Relaxed structures from a DFT study of gaseous GaMe(SiMe3); name: methyl(trimethylsilyl)gallium

They can include metastable forms and fragments. An ion may have rearranged or come apart. Learned potentials proposed many of the starting structures.

The neutral form of GaMe(SiMe3) (4 C, 1 Ga, 12 H and 1 Si atoms, doublet), relaxed in ωB97X-D3(BJ):
18
pbc="F F F"
Ga -0.094 -0.998 -1.771
C 1.618 -1.963 -2.095
H 1.786 -2.679 -1.272
H 1.65 -2.513 -3.047
H 2.455 -1.243 -2.074
C -1.214 1.994 -0.256
Si -0.442 0.349 0.224
C -1.63 -0.576 1.351
C 1.159 0.675 1.159
H -1.416 2.604 0.64
H -0.549 2.574 -0.916
H -2.166 1.843 -0.788
H -1.214 -1.544 1.672
H -2.589 -0.772 0.845
H -1.84 0.016 2.257
H 0.968 1.276 2.065
H 1.882 1.225 0.535
H 1.636 -0.268 1.472

The cation of GaMe(SiMe3) (4 C, 1 Ga, 12 H and 1 Si atoms, charge +1, singlet), relaxed in ωB97X-D3(BJ):
18
pbc="F F F"
Ga -1.223 1.093 -0.085
C -2.654 2.375 -0.178
H -3.124 2.35 -1.175
H -3.421 2.147 0.579
H -2.269 3.391 0.005
C 0.501 -1.456 -1.569
Si 0.588 -0.527 0.038
C 2.125 0.501 0.23
C 0.19 -1.565 1.528
H 1.304 -2.212 -1.575
H 0.659 -0.802 -2.44
H -0.454 -1.989 -1.694
H 2.99 -0.18 0.293
H 2.294 1.168 -0.629
H 2.114 1.104 1.151
H -0.767 -2.099 1.423
H 0.167 -0.974 2.457
H 0.981 -2.325 1.64

The anion of GaMe(SiMe3) (4 C, 1 Ga, 12 H and 1 Si atoms, charge -1, singlet), relaxed in ωB97X-D3(BJ):
18
pbc="F F F"
Ga -0.077 -0.747 -2.389
C 1.342 -2.053 -1.575
H 1.025 -2.491 -0.608
H 1.605 -2.878 -2.26
H 2.266 -1.474 -1.374
C -1.304 2.073 -0.106
Si -0.353 0.416 -0.155
C -1.346 -0.697 1.045
C 1.25 0.793 0.819
H -1.434 2.448 0.927
H -0.772 2.848 -0.685
H -2.304 1.96 -0.559
H -0.833 -1.663 1.195
H -2.351 -0.916 0.642
H -1.474 -0.221 2.035
H 1.034 1.218 1.818
H 1.885 1.514 0.275
H 1.842 -0.128 0.958

The neutral form of Ga(SiMe3) (3 C, 1 Ga, 9 H and 1 Si atoms, singlet), relaxed in ωB97X-D3(BJ):
14
pbc="F F F"
Ga -2.955 -0.461 -0.514
C 0.209 -1.353 1.123
Si -0.493 -0.076 -0.082
C -0.177 1.635 0.656
C 0.503 -0.199 -1.684
H 1.285 -1.176 1.296
H 0.097 -2.379 0.736
H -0.298 -1.309 2.1
H 0.901 1.792 0.832
H -0.695 1.762 1.62
H -0.525 2.436 -0.017
H 0.399 -1.193 -2.15
H 0.174 0.551 -2.423
H 1.576 -0.03 -1.492

The cation of Ga(SiMe3) (3 C, 1 Ga, 9 H and 1 Si atoms, charge +1, doublet), relaxed in ωB97X-D3(BJ):
14
pbc="F F F"
Ga -2.765 -0.424 -0.473
C 0.193 -1.399 1.149
Si -0.215 -0.033 -0.037
C -0.196 1.68 0.674
C 0.503 -0.204 -1.737
H 1.265 -1.323 1.402
H 0.028 -2.396 0.713
H -0.373 -1.319 2.09
H 0.852 1.946 0.896
H -0.759 1.748 1.617
H -0.582 2.43 -0.032
H 0.338 -1.205 -2.164
H 0.115 0.554 -2.434
H 1.595 -0.055 -1.664

The anion of Ga(SiMe3) (3 C, 1 Ga, 9 H and 1 Si atoms, charge -1, doublet), relaxed in ωB97X-D3(BJ):
14
pbc="F F F"
Ga -3.055 -0.655 -0.372
C 0.168 -1.327 1.088
Si -0.615 -0.07 -0.123
C -0.136 1.624 0.631
C 0.523 -0.168 -1.659
H 1.244 -1.119 1.24
H 0.071 -2.357 0.706
H -0.328 -1.288 2.073
H 0.958 1.714 0.766
H -0.622 1.762 1.611
H -0.468 2.452 -0.019
H 0.456 -1.164 -2.127
H 0.223 0.573 -2.42
H 1.581 0.023 -1.395
